Relaxed crystal structures

CaCu3Mn3RuO12 (R-3), relaxed in r2SCAN:
{"group": "R-3", "cell": {"a": 10.247, "c": 6.278}, "sites": [["Ca", "3a", 0, 0, 0], ["Cu", "9e", 0.5, 0, 0], ["Mn", "9d", 0.5, 0, 0.5], ["Ru", "3b", 0, 0, 0.5], ["O", "18f", 0.0191, 0.1641, 0.6832], ["O", "18f", 0.0412, 0.2625, 0.0822]]}

NdCu2Mn5O12 (Immm), relaxed in r2SCAN:
{"group": "Immm", "cell": {"a": 7.361, "b": 7.286, "c": 7.325}, "sites": [["Nd", "2a", 0, 0, 0], ["Cu", "2b", 0, 0.5, 0.5], ["Cu", "2d", 0.5, 0, 0.5], ["Mn", "2c", 0.5, 0.5, 0], ["Mn", "8k", 0.25, 0.25, 0.25], ["O", "8l", 0, 0.1774, 0.3047], ["O", "8m", 0.3, 0, 0.1787], ["O", "8n", 0.1813, 0.3039, 0]]}
